Relaxed structures: amorphous SiO2/HfO2 with an oxide layer of 75% Mo and 25% Lu

Each slab has the added oxide between SiO2 below and HfO2 above. Learned potentials melted, quenched and relaxed it. DFT then relaxed only its middle, for up to 12 steps.

A slab (Hf24Lu2Mo6O117Si24), relaxed in r2SCAN:
173
Lattice="10.5 0 0 0 10.5 0 0 0 30" pbc="T T F"
O 0.797 4.043 5.044
O 8.543 4.627 5.02
O 10.306 6.548 5.042
O 1.223 1.496 5.051
O 3.434 2.932 5.335
O 5.775 4.204 5.281
O 0.224 9.252 5.38
Si 10.056 5 5.524
Si 1.808 2.898 5.66
Si 1.114 0.074 5.832
Si 7.151 4.893 5.844
O 6.842 6.506 5.876
O 2.092 7.518 5.872
Si 0.482 7.724 5.924
O 2.669 10.062 5.886
Si 4.738 3.371 6.238
O 4.549 8.046 6.182
Si 3.081 8.616 6.52
Si 5.918 7.465 6.813
O 5.706 2.26 7.008
O 0.391 0.531 7.2
O 10.038 4.964 7.155
O 1.788 3.089 7.297
O 7.397 4.171 7.291
O 6.677 8.809 7.295
O 8.363 1.619 7.385
O 4.088 4.281 7.434
O 0.072 7.45 7.5
Si 7.131 2.637 7.775
Si 9.507 0.617 8.008
O 5.611 6.534 8.105
O 2.691 8.867 8.085
O 8.942 9.605 8.113
Si 2.647 4.184 8.17
O 1.87 5.605 8.159
Si 0.286 5.98 8.18
Si 7.537 9.067 8.64
O 7.677 7.565 9.325
O 7.037 2.677 9.386
O 9.848 1.177 9.464
Si 6.295 6.715 9.55
O 2.74 3.547 9.623
Si 2.877 9.4 9.598
O 10.335 5.783 9.736
O 4.398 9.91 9.734
O 6.932 10.114 9.687
O 1.981 0.199 10.03
O 6.281 5.213 10.128
O 5.512 7.539 10.683
O 2.542 8.239 10.69
Si 5.641 10.298 10.668
O 9.908 3.413 10.76
Si 9.704 1.811 10.917
Si 6.882 2.302 10.95
O 5.583 1.366 11.061
Si 10.469 4.881 11.091
Si 2.721 3.648 11.215
O 8.218 1.595 11.504
Si 5.605 4.798 11.543
Si 1.857 0.743 11.569
O 4.077 4.379 11.657
O 1.502 4.648 11.672
O 2.638 2.159 11.816
O 0.307 1.122 11.869
O 6.598 3.578 11.94
O 5.791 9.531 12.06
Si 5.597 7.889 12.315
Si 2.633 8.443 12.328
O 9.725 5.573 12.354
O 2.449 10.079 12.532
O 5.866 5.981 12.61
O 4.058 7.852 12.837
O 1.511 7.641 13.122
O 8.995 9.876 13.267
Lu 7.836 5.7 13.436
O 6.969 7.856 13.372
O 8.54 3.485 13.881
Lu 0.558 6.194 14.126
Mo 8.314 8.841 14.388
O 9.167 7.086 14.487
O 0.079 4.215 15.341
O 4.46 8.575 15.316
O 7.604 5.009 15.471
O 7.451 9.778 15.528
Mo 8.944 3.646 15.561
O 10.033 9.203 15.788
O 8.303 1.991 16.234
O 0.86 6.846 16.276
O 3.813 6.108 16.481
O 6.605 7.155 16.519
Mo 4.822 7.601 16.628
O 5.529 3.903 17.145
Mo 0.32 8.308 17.065
Hf 6.982 5.365 17.436
O 8.804 4.322 17.473
O 5.957 0.51 17.599
O 2.409 4.157 17.599
Mo 7.576 1.123 17.713
O 1.724 9.12 17.842
O 8.82 10.401 17.915
Mo 4.101 4.621 18.035
O 4.545 8.676 18.044
O 9.696 7.974 18.433
O 5.32 5.981 18.514
O 7.637 2.534 18.905
O 3.034 5.806 19.332
O 0.251 2.761 19.352
O 7.663 5.519 19.374
O 3.717 0.494 19.53
O 3.927 3.417 19.458
O 0.187 5.343 19.548
Hf 9.106 4.034 19.581
Hf 5.409 9.716 19.568
O 7.226 0.264 19.675
Hf 1.827 4.087 19.671
O 0.254 10.354 19.774
O 6.905 8.303 19.948
Hf 8.846 9.423 19.862
Hf 2.206 9.576 19.852
O 4.031 8.56 20.547
O 1.649 7.865 20.743
Hf 0.252 1.467 21.027
Hf 7.301 6.63 21.002
Hf 3.597 6.692 21.025
Hf 3.905 1.798 21.092
O 2.025 2.671 21.147
Hf 0.175 6.595 21.121
O 9.119 7.867 21.112
Hf 7.213 1.673 21.157
O 8.974 2.7 21.165
O 5.627 2.785 21.271
O 5.466 0.219 21.5
O 8.956 0.16 21.546
O 8.949 5.337 21.535
O 5.443 5.915 21.458
O 2.001 0.184 21.559
O 1.943 5.373 21.559
O 0.213 1.356 23.189
O 3.719 1.352 23.184
O 7.224 1.353 23.184
O 0.222 6.608 23.198
O 3.729 6.607 23.19
O 7.223 6.605 23.193
O 0.22 4.082 23.387
O 3.723 4.079 23.375
O 7.222 4.078 23.384
O 0.218 9.327 23.39
O 3.719 9.327 23.383
O 7.223 9.325 23.386
Hf 1.973 5.198 23.674
Hf 5.473 5.196 23.672
Hf 8.97 5.197 23.68
Hf 1.969 10.444 23.673
Hf 5.471 10.441 23.667
Hf 8.969 10.445 23.674
Hf 0.219 2.609 24.774
Hf 3.721 2.609 24.766
Hf 7.22 2.605 24.77
Hf 0.22 7.861 24.783
Hf 3.722 7.858 24.777
Hf 7.22 7.857 24.78
O 1.969 1.317 25.141
O 5.472 1.313 25.136
O 8.966 1.314 25.147
O 1.979 6.566 25.148
O 5.472 6.563 25.149
O 1.974 3.758 25.196
O 5.468 3.755 25.197
O 8.968 3.756 25.204
O 8.97 6.565 25.155
O 1.97 9.009 25.204
O 5.47 9.007 25.2
O 8.968 9.008 25.208

A slab (Hf24Lu2Mo6O117Si24), relaxed in r2SCAN:
173
Lattice="10.5 0 0 0 10.5 0 0 0 30" pbc="T T F"
O 4.267 8.167 5.018
O 4.216 2.88 5.146
O 5.078 5.465 5.072
O 3.462 0.288 5.261
O 1.594 2.156 5.54
O 9.48 2.924 5.458
O 6.843 3.628 5.511
Si 5.203 6.975 5.697
O 1.657 8.867 5.657
Si 3.172 1.799 5.817
Si 5.261 3.991 5.772
O 6.788 7.422 5.8
Si 3.259 9.254 5.768
O 10.28 0.239 5.894
O 8.656 5.58 5.981
O 9.494 8.159 6.029
Si 0.085 1.847 6.09
Si 8.335 3.964 6.085
Si 0.212 9.227 6.381
Si 8.275 7.118 6.461
O 4.516 6.729 7.137
O 3.715 9.208 7.339
O 3.427 1.845 7.428
O 4.916 3.97 7.384
O 0.013 2.103 7.691
O 8.313 3.641 7.666
O 0.502 9.185 7.999
O 8.092 7.309 8.082
Si 3.869 7.798 8.137
Si 4.4 2.756 8.357
Si 9.313 2.744 8.559
O 2.362 7.375 8.565
O 5.733 1.923 8.752
O 10.444 6.79 8.999
Si 0.994 8.017 9.02
O 8.306 1.643 9.217
Si 8.915 7.075 9.419
O 4.821 7.787 9.462
O 3.552 3.042 9.717
Si 6.889 2.125 9.831
O 9.866 3.568 9.852
O 8.266 5.77 9.999
O 6.662 3.696 10.178
O 8.906 8.319 10.482
O 1.02 8.607 10.537
O 1.633 1.486 10.903
Si 7.24 4.989 10.931
Si 4.767 7.01 10.901
O 3.423 6.208 11.049
Si 3.049 2.314 11.104
O 6.73 1.277 11.199
O 6.044 6.024 11.266
Si 10.153 8.861 11.382
O 4.125 1.131 11.494
Si 9.79 3.948 11.458
O 10.037 10.448 11.653
O 0.372 5.045 11.834
Si 0.458 1.234 11.976
O 8.285 4.384 12.03
O 4.834 8.223 12.01
O 10.043 2.518 12.236
Si 5.535 1.181 12.262
O 2.875 3.338 12.306
Lu 2.304 5.34 12.485
O 10.167 8.065 12.794
O 5.841 10.344 13.162
O 5.496 2.407 13.327
Si 5.645 8.757 13.262
O 1.15 0.869 13.456
O 6.979 7.768 13.455
O 1.853 6.929 13.921
Si 0.349 7.361 14.076
O 5.036 5.867 14.184
O 9.976 6.08 14.622
Mo 6.42 6.597 14.802
O 5.047 8.454 14.766
O 3.452 1.2 14.887
O 7.484 5.243 14.9
O 7.359 2.067 15.013
Mo 1.639 1.028 15.213
Hf 5.137 2.469 15.207
O 9.723 3.463 15.282
O 3.559 4.012 15.334
O 0.063 8.481 15.302
O 10.041 0.605 15.6
Si 10.053 4.99 15.785
O 7.966 8.328 15.909
Mo 8.75 2.02 16.007
Lu 4.04 9.784 16.019
O 1.467 2.441 16.174
O 1.92 10.076 16.189
O 5.503 0.835 16.326
Mo 9.304 9.295 16.36
O 1.028 4.999 16.478
O 5.999 3.764 16.625
O 6.325 6.445 16.832
Mo 2.753 4.384 16.86
O 8.118 0.282 16.963
O 8.997 5.355 16.994
Mo 7.198 4.915 17.284
O 8.307 2.914 17.419
O 3.47 5.873 17.473
O 3.481 3.071 17.782
O 9.739 8.864 18.003
O 4.517 9.55 18.027
Hf 6.253 0.189 18.128
O 7.136 4.807 19.006
O 7.132 9.007 19.093
O 10.322 0.925 19.243
O 5.124 1.428 19.271
O 7.573 1.068 19.441
O 2.104 4.569 19.401
O 2.206 8.123 19.444
Hf 3.335 6.328 19.625
Hf 8.962 10.102 19.638
O 2.585 1.065 19.688
Hf 3.659 2.893 19.916
Hf 3.564 9.728 19.894
O 4.686 4.853 19.961
O 4.703 7.7 20.148
O 10.411 6.356 20.823
Hf 0.917 1.181 20.884
Hf 6.433 8.308 20.927
O 10.397 2.922 21.013
O 10.323 9.651 21.044
Hf 6.359 1.282 21.052
Hf 6.396 4.536 21.064
Hf 0.868 4.581 21.051
Hf 0.971 8.005 21.086
O 5.169 10.02 21.073
O 5.081 2.857 21.35
O 7.175 6.42 21.392
O 2.38 2.94 21.487
O 7.576 2.97 21.484
O 2.451 6.353 21.469
O 2.352 9.764 21.526
O 7.717 9.936 21.476
O 1.183 1.147 23.138
O 6.433 1.145 23.138
O 1.183 4.645 23.14
O 6.431 4.647 23.14
O 1.183 8.147 23.137
O 6.433 8.142 23.137
O 3.711 1.147 23.339
O 8.963 1.143 23.338
O 3.711 4.649 23.338
O 8.961 4.641 23.339
O 3.712 8.147 23.336
O 8.962 8.144 23.335
Hf 2.6 2.897 23.622
Hf 7.85 2.892 23.624
Hf 2.6 6.398 23.623
Hf 7.851 6.393 23.622
Hf 2.6 9.896 23.623
Hf 7.851 9.895 23.622
Hf 5.186 1.145 24.725
Hf 10.439 1.142 24.725
Hf 5.185 4.646 24.726
Hf 10.437 4.641 24.725
Hf 5.188 8.145 24.724
Hf 10.436 8.143 24.724
O 1.234 2.894 25.096
O 6.481 2.894 25.094
O 1.234 6.396 25.096
O 4.043 6.399 25.149
O 6.485 6.398 25.097
O 9.294 6.393 25.147
O 1.234 9.894 25.096
O 4.042 9.895 25.149
O 6.483 9.898 25.094
O 9.293 9.893 25.149
O 4.04 2.899 25.151
O 9.293 2.892 25.15

A slab (Hf24Lu2Mo6O117Si24), relaxed in r2SCAN:
173
Lattice="10.5 0 0 0 10.5 0 0 0 30" pbc="T T F"
O 6.141 0.869 5.046
O 5.346 5.989 5.225
O 4.824 8.987 5.167
O 8.602 1.873 5.333
O 6.362 3.542 5.273
O 3.577 0.885 5.667
Si 7.016 2.098 5.673
Si 4.957 0.007 5.775
O 0.947 1.643 5.807
O 10.083 3.88 5.796
Si 5.143 7.518 5.835
O 1.465 5.712 5.901
O 9.335 6.486 5.857
Si 9.977 2.309 6.142
Si 5.979 4.816 6.203
O 6.708 7.78 6.315
Si 10.425 5.354 6.353
Si 2.174 0.802 6.487
O 1.809 9.721 6.459
Si 7.979 6.825 6.733
O 3.753 7.246 6.698
O 7.331 5.355 6.922
Si 2.366 6.455 7.052
O 6.782 2.084 7.286
O 5.356 10.391 7.372
O 5.014 4.557 7.483
O 1.222 7.476 7.597
O 9.706 1.882 7.689
Si 1.21 9.049 7.807
O 10.347 5.186 7.968
Si 6.513 0.741 8.143
O 2.41 1.189 8.083
O 8.545 7.534 8.053
O 10.334 9.829 8.082
O 2.702 5.34 8.179
O 7.905 10.429 8.162
Si 9.359 0.531 8.523
Si 4.13 4.897 8.8
O 2.22 9.302 9.052
Si 9.756 4.753 9.422
Si 2.458 0.337 9.476
O 8.523 3.626 9.453
Si 8.575 7.519 9.644
O 6.282 1.307 9.69
O 4.041 3.57 9.73
O 4.693 6.1 9.738
O 9.339 0.927 10.1
O 9.024 6.029 10.094
O 7.097 8.052 10.059
O 3.882 0.471 10.178
O 0.466 4.157 10.296
O 9.625 8.502 10.37
O 1.357 0.81 10.505
Mo 7.225 3.183 10.736
Si 5.241 0.772 10.91
O 6.612 4.912 10.874
Si 5.323 5.881 11.245
Si 10.465 0.899 11.318
Si 3.905 3.445 11.368
O 5.842 9.936 11.533
Si 6.642 8.5 11.564
O 5.108 2.264 11.654
O 2.415 3.127 11.774
Si 0.864 3.649 11.81
O 4.339 4.849 12.022
O 5.659 7.273 11.952
Si 9.58 8.658 12.018
O 0.005 2.3 12.108
O 8.02 2.987 12.139
O 10.199 10.132 12.263
O 7.99 8.595 12.433
O 10.368 7.429 12.646
O 0.652 4.871 12.794
O 7.554 0.728 13.338
Si 10.359 6.077 13.59
O 2.75 1.075 13.92
O 8.865 5.636 13.878
O 3.935 7.048 13.992
O 6.168 5.294 14.197
O 1.622 9.08 14.289
O 0.749 6.458 14.9
Mo 7.22 0.865 15.019
Mo 4.82 6.13 15.142
O 6.891 2.635 15.411
O 9.446 3.435 15.422
Hf 7.804 4.708 15.351
O 5.796 10.38 15.432
Mo 2.576 1.574 15.53
O 1.734 3.29 15.468
Mo 1.43 8.064 15.616
O 3.697 5.051 15.837
O 4.156 2.344 15.936
O 8.535 0.266 16
O 0.684 1.266 16.155
O 5.699 7.312 16.317
O 2.996 7.921 16.442
Mo 0.237 3.183 16.611
O 0.177 8.842 16.591
O 2.885 0.167 16.725
O 6.208 4.793 16.804
O 8.502 5.815 16.812
Lu 4.662 9.239 16.953
Hf 5.581 2.923 17.274
O 0.414 4.771 17.35
Lu 10.075 0.161 17.658
O 9.76 2.427 18.018
Hf 6.807 6.458 18.024
O 4.944 0.844 18.173
O 7.276 2.299 18.182
O 1.857 2.437 18.289
O 6.09 8.624 18.439
O 1.1 7.118 18.52
O 8.475 7.577 18.564
Hf 9.928 6.123 18.653
Hf 2.888 0.776 18.866
O 4.823 3.447 18.964
O 3.519 9.284 19.147
O 8.477 10.337 19.103
O 7.79 4.971 19.242
O 5.084 6.245 19.229
O 1.122 10.16 19.153
Hf 6.632 0.659 19.296
Hf 8.535 3.184 19.791
O 10.261 4.569 19.903
Hf 1.56 8.326 19.965
Hf 1.34 3.243 20.118
Hf 4.984 8.203 20.136
Hf 8.2 8.646 20.221
O 2.736 4.652 20.387
Hf 4.594 4.674 20.392
O 10.108 7.561 20.547
O 2.913 1.765 20.601
O 6.919 2.094 20.649
O 10.159 2.116 20.657
O 6.789 7.245 20.706
O 3.173 7.342 20.722
O 6.422 9.771 20.686
O 1.402 3.294 22.278
O 4.896 3.296 22.276
O 8.404 3.293 22.275
O 1.401 8.543 22.273
O 4.896 8.545 22.273
O 8.404 8.543 22.271
O 1.405 0.767 22.468
O 4.904 0.77 22.467
O 8.405 0.768 22.469
O 1.407 6.015 22.469
O 4.904 6.019 22.468
O 8.406 6.017 22.463
Hf 3.154 1.888 22.761
Hf 6.655 1.885 22.759
Hf 10.156 1.885 22.761
Hf 3.154 7.136 22.759
Hf 6.656 7.135 22.754
Hf 10.157 7.134 22.756
Hf 1.405 4.55 23.862
Hf 4.904 4.553 23.86
Hf 8.406 4.551 23.856
Hf 1.404 9.798 23.858
Hf 4.903 9.802 23.857
Hf 8.405 9.798 23.856
O 3.153 3.26 24.233
O 6.654 3.261 24.227
O 10.155 3.258 24.231
O 3.152 8.51 24.229
O 6.654 8.509 24.222
O 10.154 8.507 24.226
O 6.654 0.449 24.286
O 10.155 0.448 24.288
O 3.155 0.451 24.287
O 3.157 5.702 24.289
O 6.657 5.701 24.283
O 10.154 5.7 24.285

A slab (Hf24Lu2Mo6O117Si24), relaxed in r2SCAN:
173
Lattice="10.5 0 0 0 10.5 0 0 0 30" pbc="T T F"
O 1.266 4.502 5.056
O 9.204 5.132 5.233
O 0.423 7.21 5.165
O 2.024 1.841 5.382
O 6.231 4.824 5.421
O 1.295 9.807 5.449
O 7.524 7.031 5.49
Si 0.225 5.643 5.621
O 9.134 9.117 5.604
O 6.347 9.361 5.571
O 3.734 3.728 5.765
Si 7.704 5.474 5.827
Si 2.143 3.384 5.885
Si 0.193 8.676 5.889
O 3.873 10.435 5.973
Si 2.305 0.413 6.115
Si 7.675 8.526 6.051
Si 4.957 4.532 6.449
Si 5.14 9.681 6.646
O 4.251 5.845 7.088
O 0.579 5.734 7.214
O 1.551 3.405 7.427
O 7.866 5.01 7.376
O 4.654 8.32 7.385
O 0.396 8.59 7.481
O 2.048 0.667 7.699
O 5.615 3.677 7.666
O 7.579 8.41 7.677
O 5.914 10.472 7.848
O 7.849 2.363 8.115
Si 7.139 3.821 8.195
Si 4.088 7.032 8.175
Si 1.022 4.642 8.339
O 2.556 7.418 8.526
Si 7.001 9.549 8.671
Si 1.189 8.236 8.829
O 10.28 1.401 8.985
O 8.274 10.432 9.048
Si 1.233 0.679 9.083
Si 8.678 1.46 9.229
O 2.447 4.906 9.196
O 5.01 6.711 9.428
O 0.016 4.244 9.559
O 1.301 9.645 9.623
O 6.989 4.348 9.712
O 0.312 7.236 9.729
O 2.068 1.575 10.104
O 6.322 9.126 10.07
O 8.486 6.35 10.458
O 4.361 0.352 10.632
O 4.088 3.084 10.582
Si 3.112 4.407 10.604
O 8.212 1.894 10.746
Si 3.42 1.638 10.962
Si 7.39 5.288 10.952
Si 4.857 6.747 11.035
Si 9.886 6.944 11.026
Si 0.395 4.235 11.188
Si 5.26 9.626 11.187
O 3.713 5.682 11.386
O 1.912 3.923 11.544
O 4.471 8.239 11.54
O 6.23 6.18 11.63
O 0.046 5.669 11.8
O 10.163 3.026 11.942
Si 8.59 2.79 12.038
O 9.744 8.157 12.015
O 7.842 4.213 12.093
O 2.943 1.498 12.519
O 6 10.197 12.505
O 0.605 10.419 12.963
O 8.382 2.116 13.536
Mo 2.118 0.349 13.718
O 4.279 3.581 13.69
O 3.532 9.717 13.758
Lu 9.956 8.669 13.965
Si 6.447 9.881 14.006
O 8.08 9.878 14.006
O 5.67 5.835 14.426
O 8.056 7.32 14.453
O 3.079 6.538 14.591
O 0.258 6.683 14.634
O 5.701 8.635 14.692
Mo 4.039 4.774 14.857
O 1.448 9.133 15.014
O 6.42 0.651 15.089
Mo 8.272 1.141 15.08
O 1.862 1.216 15.218
O 2.06 4.401 15.287
Hf 3.583 8.413 15.37
Mo 6.708 6.901 15.456
O 9.713 0.278 15.574
Mo 1.387 5.999 15.771
O 4.583 4.197 16.359
O 8.033 2.141 16.531
O 4.923 7.221 16.534
O 7.405 5.689 16.557
O 3.234 9.718 16.796
Hf 1.326 10.212 16.792
O 2.408 7.174 16.916
O 7.362 8.14 17.022
O 0.396 5.701 17.193
O 0.373 1.657 17.549
O 0.342 8.696 17.633
Hf 4.155 7.108 18.39
Hf 6.886 9.53 18.378
Hf 7.727 6.455 18.454
O 6.226 1.056 18.657
Hf 7.927 2.286 18.69
O 8.154 4.373 18.715
Hf 0.932 7.205 18.792
O 1.769 0.176 18.899
O 8.841 0.443 18.855
O 5.228 8.752 18.855
O 2.568 5.673 18.998
O 5.776 5.948 18.999
Mo 0.577 1.623 19.285
O 9.574 6.354 19.306
O 2.762 8.146 19.466
O 1.767 2.841 19.624
O 7.821 8.289 19.57
O 9.639 2.711 19.93
O 6.881 2.952 20.365
O 0.495 8.438 20.444
O 4.319 3.196 20.459
Hf 9.281 4.706 20.499
Hf 5.574 1.359 20.559
Hf 2.563 4.501 20.572
Hf 5.759 4.664 20.615
Hf 2.192 9.627 20.607
Lu 9.168 9.603 20.588
O 0.499 0.538 20.991
O 0.653 5.252 21.038
O 3.879 0.361 21.07
O 7.29 0.406 21.116
O 7.556 5.607 21.089
O 4.076 5.716 21.155
O 2.244 4.407 22.744
O 5.748 4.398 22.748
O 9.244 4.402 22.745
O 5.746 9.649 22.75
O 2.239 9.653 22.744
O 9.236 9.652 22.748
O 2.245 1.677 22.946
O 9.242 1.677 22.948
O 2.243 6.929 22.93
O 5.742 6.923 22.938
O 9.24 6.927 22.934
O 5.745 1.674 22.953
Hf 0.491 0.563 23.234
Hf 3.992 0.563 23.24
Hf 7.493 0.56 23.241
Hf 0.491 5.812 23.223
Hf 3.99 5.81 23.228
Hf 7.492 5.808 23.228
Hf 2.245 3.149 24.33
Hf 5.746 3.145 24.335
Hf 9.246 3.148 24.332
Hf 2.241 8.393 24.324
Hf 5.743 8.39 24.328
Hf 9.241 8.391 24.327
O 0.493 4.438 24.696
O 3.992 4.436 24.7
O 7.496 4.435 24.703
O 0.487 9.682 24.699
O 3.987 9.681 24.702
O 7.49 9.679 24.708
O 0.496 1.997 24.761
O 3.994 1.997 24.767
O 7.496 1.995 24.769
O 0.492 7.242 24.75
O 3.989 7.241 24.754
O 7.491 7.239 24.755

A slab (Hf24Lu2Mo6O117Si24), relaxed in r2SCAN:
173
Lattice="10.5 0 0 0 10.5 0 0 0 31" pbc="T T F"
O 4.432 2.27 5.477
O 1.666 3.479 5.594
O 6.175 0.134 5.763
O 9.395 3.806 5.822
O 7.003 2.709 5.895
O 8.606 9.774 6.146
Si 5.783 1.675 6.205
Si 3.135 2.977 6.21
O 7.207 5.324 6.437
O 6.801 7.912 6.419
Si 0.353 3.848 6.546
Si 7.929 3.869 6.548
O 0.163 8.031 6.469
Si 7.053 9.508 6.589
O 0.58 0.2 6.703
O 3.737 4.37 6.775
O 2.503 6.864 6.922
Si 10.016 9.482 6.886
O 2.725 1.775 7.216
O 0.433 5.36 7.162
Si 6.63 6.561 7.324
Si 0.928 6.899 7.375
Si 3.577 5.791 7.521
O 5.041 6.431 7.613
Si 1.262 1.297 7.706
O 0.365 2.667 7.692
O 5.627 1.62 7.839
O 8.175 3.65 8.135
O 6.676 9.743 8.162
O 9.646 9.429 8.454
O 7.392 6.573 8.769
Si 6.426 0.661 8.897
O 0.65 7.372 8.931
O 2.892 5.455 8.953
O 1.536 0.612 9.134
O 7.923 1.244 9.159
Si 8.193 2.827 9.505
Si 10.154 8.428 9.641
O 5.57 0.423 10.231
Si 8.147 6.411 10.182
O 9.594 3.018 10.282
O 9.472 5.482 10.251
O 6.89 3.318 10.361
O 8.841 7.878 10.439
Si 2.973 5.089 10.521
Si 1.124 0.185 10.655
O 1.508 4.342 10.69
O 4.485 4.415 10.685
O 0.661 9.148 10.674
Si 10.365 4.311 10.978
O 6.929 5.826 11.107
Si 6.049 4.426 11.192
O 10.28 0.863 11.355
O 2.363 0.474 11.608
O 3.074 6.295 11.628
Si 5.626 0.599 11.829
O 7.178 1.024 12.164
O 4.53 1.685 12.313
Mo 8.944 0.701 12.619
O 10.172 4.298 12.551
O 5.317 9.696 12.588
O 6.051 4.013 12.76
Si 3.023 1.296 12.861
Si 3.608 6.55 13.143
O 2.091 2.481 13.332
O 9.027 9.667 13.275
O 5.213 6.336 13.42
O 3.377 8.103 13.524
Si 4.294 9.394 13.818
O 9.347 1.811 13.883
O 3.322 0.171 14.02
Si 5.936 5.013 14.025
O 2.881 5.492 14.126
Lu 0.415 3.328 14.207
O 7.275 4.97 14.905
O 5.207 9.17 15.18
O 5.008 4.422 15.293
O 6.859 2.197 15.59
Mo 2.909 4.57 15.829
O 1.048 4.712 15.868
O 0.474 1.913 15.976
O 3.115 2.906 15.981
O 0.986 7.866 16.234
Mo 6.587 3.664 16.343
O 3.035 9.759 16.799
Mo 4.854 9.559 16.966
O 8.269 4.194 17.09
Si 1.638 8.96 17.18
O 3.086 5.445 17.337
O 5.525 0.525 17.408
O 6.428 6.013 17.49
Lu 0.955 6.269 17.648
O 0.641 10.182 17.627
Mo 0.514 1.544 17.662
O 5.871 3.271 17.937
O 9.267 6.645 17.893
O 5.497 8.373 18.066
O 9.483 2.205 18.231
O 1.916 2.446 18.227
Mo 7.882 5.597 18.267
O 2.112 7.994 18.395
O 7.832 4.276 19.668
O 7.501 6.719 19.927
O 4.015 1.522 20.011
O 0.505 3.967 19.982
O 3.934 4.008 19.981
O 0.518 6.641 19.963
O 7.54 9.236 20.03
O 3.988 9.302 20.044
O 0.505 1.406 20.074
O 7.463 1.699 20.117
Hf 5.622 2.76 20.119
O 4.036 6.806 20.157
O 0.46 9.153 20.165
Hf 9.314 2.743 20.321
Hf 2.27 2.817 20.326
Hf 5.689 8.146 20.325
Hf 2.302 8.085 20.429
Hf 9.252 8.144 20.445
Hf 7.469 0.216 21.54
O 5.874 4.256 21.521
Hf 0.52 5.359 21.535
Hf 4.025 5.378 21.522
Hf 0.507 0.111 21.61
Hf 4.005 0.201 21.563
Hf 7.533 5.413 21.582
O 2.252 4.279 21.794
O 9.22 4.252 21.785
O 5.755 9.547 21.793
O 9.203 9.538 21.889
O 2.273 9.551 21.867
O 9.27 1.548 21.998
O 2.265 1.577 21.991
O 5.706 1.582 21.969
O 2.211 6.777 22.018
O 5.854 6.812 21.981
O 9.233 6.821 21.977
O 0.506 0.414 23.677
O 4.008 0.418 23.677
O 7.514 0.413 23.678
O 0.505 5.664 23.678
O 4.004 5.666 23.676
O 7.514 5.665 23.678
O 0.506 2.942 23.873
O 4.003 2.945 23.87
O 7.503 2.942 23.875
O 0.502 8.192 23.877
O 4.002 8.194 23.873
O 7.5 8.191 23.876
Hf 2.254 1.83 24.161
Hf 5.752 1.832 24.162
Hf 9.255 1.829 24.161
Hf 2.252 7.081 24.162
Hf 5.751 7.081 24.164
Hf 9.252 7.079 24.164
Hf 0.505 4.415 25.262
Hf 4.003 4.416 25.261
Hf 7.506 4.416 25.262
Hf 0.503 9.666 25.263
Hf 4.003 9.667 25.262
Hf 7.503 9.665 25.263
O 2.253 0.461 25.633
O 5.755 0.461 25.632
O 9.255 0.459 25.635
O 2.253 5.712 25.635
O 5.754 5.71 25.633
O 9.256 5.71 25.637
O 2.255 3.27 25.687
O 5.751 3.271 25.686
O 9.255 3.269 25.685
O 2.254 8.521 25.688
O 5.749 8.52 25.69
O 9.251 8.519 25.687
